Relaxed point defects in Bi2Se3O9 (P21/c)

Each is one defect in a periodic cell, named by the atoms that it adds and removes. Nearby atoms may have rearranged, and its site needn't be the most stable one. Unless it was free, the lattice is the bulk crystal's, which may come from another functional.

O in place of one Se atom (Bi16O73Se23, charge -4), loosely relaxed in r2SCAN:
112
Lattice="0 -9.4704 0 -13.5429 0 -0.0029 -6.3878 0 -13.6421" pbc="T T T"
O -15.692 -8.33 -13.392
Se -15.456 -5.217 -13.43
O -15.856 -3.519 -13.382
Se -15.62 -0.583 -13.38
O -7.597 -6.863 -12.812
O -7.629 -2.169 -12.84
O -9.836 -8.527 -12.462
O -9.831 -3.824 -12.421
O -16.729 -5.555 -12.171
O -16.795 -0.894 -12.17
Se -6.298 -6.044 -12.055
Se -6.298 -1.398 -12.096
Se -13.101 -7.501 -11.885
Se -13.1 -2.801 -11.871
Bi -9.48 -6.429 -11.572
Bi -9.538 -1.75 -11.566
O -13.057 -9.162 -11.482
O -13.106 -4.448 -11.442
O -5.505 -7.335 -11.258
O -5.531 -2.7 -11.291
Bi -16.727 -7.61 -11.179
Bi -16.76 -3.046 -11.141
O -14.398 -2.181 -10.952
O -14.382 -6.92 -10.914
O -11.844 -6.879 -10.888
O -11.847 -2.185 -10.861
O -7.277 -5.43 -10.767
O -7.259 -0.758 -10.793
O -8.959 -7.845 -9.823
O -9.001 -3.048 -9.784
O -17.951 -9.3 -9.719
O -15.38 -9.294 -9.576
O -17.96 -4.552 -9.603
O -15.39 -4.575 -9.526
Bi -13.072 -5.371 -9.384
Bi -13.097 -0.616 -9.417
O -10.754 -4.979 -9.292
O -10.749 -0.268 -9.34
Bi -6.655 -8.889 -8.988
O -16.72 -6.817 -9.016
O -16.697 -2.076 -9.026
Bi -6.695 -4.047 -8.887
Se -16.715 -0.417 -8.679
Se -16.701 -5.17 -8.605
Se -9.924 -8.472 -8.527
Se -9.978 -3.678 -8.488
O -13.054 -7.975 -8.279
O -13.072 -3.232 -8.275
O -6.315 -1.462 -8.174
O -6.428 -6.158 -8.114
O -8.64 -9.293 -7.776
O -8.682 -4.454 -7.716
Se -14.275 -7.722 -7.09
Se -14.291 -2.939 -7.097
O -14.211 -6.01 -7.021
O -14.186 -1.224 -7.028
O -5.557 -8.29 -6.919
O -5.745 -3.571 -6.821
Se -5.638 -6.596 -6.638
Se -5.688 -1.854 -6.56
O -11.305 -4.959 -5.879
O -11.26 -0.369 -5.936
O -13.483 -8.088 -5.615
O -13.546 -3.309 -5.607
O -6.946 -1.511 -5.556
O -6.898 -6.539 -5.511
Se -3.174 -9.159 -5.071
Se -3.206 -4.292 -5.065
Se -9.944 -1.041 -5.077
Se -10.007 -5.682 -5.047
O -3.136 -7.47 -4.81
Bi -13.242 -5.477 -4.604
O -3.255 -2.651 -4.624
Bi -13.176 -0.735 -4.631
O -9.326 -9.172 -4.237
O -4.471 -4.987 -4.173
O -1.956 -4.914 -4.075
O -9.363 -4.437 -4.108
O -4.471 -0.211 -4.095
Bi -6.859 -8.662 -3.99
O -1.932 -0.222 -4.018
O -11.063 -6.466 -3.854
O -10.989 -1.74 -3.844
Bi -6.874 -5.347 -3.272
O -8.183 -7.09 -3.087
O -5.514 -7.126 -3.052
O -12.533 -8.857 -2.98
O -12.607 -4.071 -2.986
O -8.156 -2.264 -2.846
O -14.262 -6.837 -2.695
Bi -3.424 -6.594 -2.745
O -5.556 -2.534 -2.586
Bi -3.342 -1.768 -2.553
O -14.392 -2.14 -2.55
Bi -10.165 -7.708 -2.213
Bi -10.258 -3.043 -2.165
O -6.731 -0.177 -2.009
Se -13.535 -8.07 -1.771
Se -6.905 -1.898 -1.754
Se -13.612 -3.402 -1.708
O -3.32 -8.691 -1.516
O -3.296 -3.922 -1.498
O -9.955 -5.635 -1.202
O -10.078 -0.896 -1.186
O -6.464 -5.397 -1.135
O -12.257 -7.29 -0.988
O -7.475 -4.325 -1.019
O -12.324 -2.624 -0.933
Se -4.394 -8.912 -0.206
Se -4.369 -4.273 -0.208
O -4.018 -5.956 -0.086
O -4.268 -1.161 -0.084

O in place of one Se atom (Bi16O73Se23, charge -3, atomic moments summing to 0.8 μB), loosely relaxed in r2SCAN:
112
Lattice="0 -9.4704 0 -13.5429 0 -0.0029 -6.3878 0 -13.6421" pbc="T T T"
O -15.679 -8.335 -13.41
Se -15.606 -0.579 -13.383
Se -15.654 -5.288 -13.311
O -15.923 -3.576 -13.333
O -7.606 -6.906 -12.766
O -7.641 -2.129 -12.822
O -9.859 -8.526 -12.454
O -9.815 -3.787 -12.402
O -16.795 -0.861 -12.166
O -16.898 -5.631 -12.149
Se -6.321 -1.356 -12.073
Se -6.309 -6.096 -12
Se -13.138 -7.512 -11.886
Se -13.11 -2.805 -11.865
Bi -9.496 -6.446 -11.554
O -13.091 -9.17 -11.48
O -13.11 -4.454 -11.453
Bi -9.546 -1.691 -11.532
O -5.55 -2.655 -11.262
O -5.541 -7.398 -11.183
Bi -16.773 -7.73 -11.114
Bi -16.787 -2.978 -11.093
O -14.424 -6.927 -10.922
O -11.875 -6.89 -10.895
O -14.408 -2.182 -10.947
O -11.855 -2.184 -10.863
O -7.292 -0.727 -10.768
O -7.302 -5.46 -10.732
O -8.972 -7.845 -9.814
O -9.012 -3.036 -9.781
O -17.956 -9.328 -9.672
O -15.41 -4.59 -9.565
O -17.978 -4.534 -9.6
O -15.402 -9.304 -9.545
Bi -13.081 -5.38 -9.397
Bi -13.097 -0.624 -9.414
O -10.759 -4.988 -9.315
O -10.751 -0.275 -9.338
Bi -6.683 -8.879 -8.969
O -16.76 -6.828 -9.017
O -16.699 -2.085 -8.963
Bi -6.72 -4.031 -8.886
Se -16.713 -5.174 -8.626
Se -16.716 -0.427 -8.618
Se -9.946 -8.471 -8.518
Se -9.993 -3.69 -8.497
O -13.06 -7.971 -8.293
O -13.079 -3.231 -8.292
O -6.336 -1.459 -8.157
O -6.42 -6.152 -8.108
O -8.659 -9.275 -7.757
O -8.694 -4.47 -7.73
Se -14.268 -7.714 -7.092
Se -14.283 -2.941 -7.099
O -14.208 -6.002 -7.024
O -14.183 -1.223 -7.036
O -5.556 -8.268 -6.881
O -5.793 -3.573 -6.794
Se -5.611 -6.574 -6.652
Se -5.702 -1.856 -6.549
O -11.292 -4.957 -5.892
O -11.232 -0.361 -5.937
O -13.46 -8.079 -5.625
O -13.523 -3.305 -5.617
O -6.887 -6.492 -5.513
O -6.944 -1.483 -5.534
Se -3.166 -9.144 -5.086
Se -10.002 -5.712 -5.081
Se -3.179 -4.273 -5.069
Se -9.918 -1.046 -5.086
O -3.125 -7.453 -4.837
Bi -13.153 -0.722 -4.653
Bi -13.226 -5.473 -4.615
O -3.212 -2.633 -4.633
O -9.296 -9.186 -4.23
O -4.446 -4.963 -4.166
O -1.937 -4.909 -4.082
O -9.311 -4.482 -4.148
O -4.458 -0.189 -4.104
Bi -6.848 -8.674 -3.998
O -1.918 -0.199 -4.028
O -11.053 -6.47 -3.868
O -10.968 -1.749 -3.857
Bi -6.849 -5.356 -3.469
O -8.161 -7.066 -3.119
O -5.507 -7.1 -3.076
O -12.503 -8.856 -2.995
O -12.586 -4.056 -2.992
O -8.123 -2.312 -2.887
Bi -3.397 -6.599 -2.763
O -14.242 -6.837 -2.703
O -5.512 -2.539 -2.615
O -14.372 -2.121 -2.565
Bi -3.263 -1.725 -2.57
Bi -10.164 -7.713 -2.233
Bi -10.276 -3.043 -2.179
O -6.733 -0.195 -2.015
Se -13.514 -8.076 -1.787
Se -6.875 -1.915 -1.81
Se -13.593 -3.384 -1.718
O -3.314 -8.681 -1.513
O -3.135 -3.846 -1.472
O -9.992 -5.643 -1.184
O -10.046 -0.919 -1.193
O -6.527 -5.417 -1.118
O -7.46 -4.435 -1.06
O -12.234 -7.307 -0.995
O -12.302 -2.593 -0.957
Se -4.398 -8.914 -0.212
Se -4.238 -4.211 -0.226
O -3.965 -5.905 -0.138
O -4.264 -1.156 -0.082
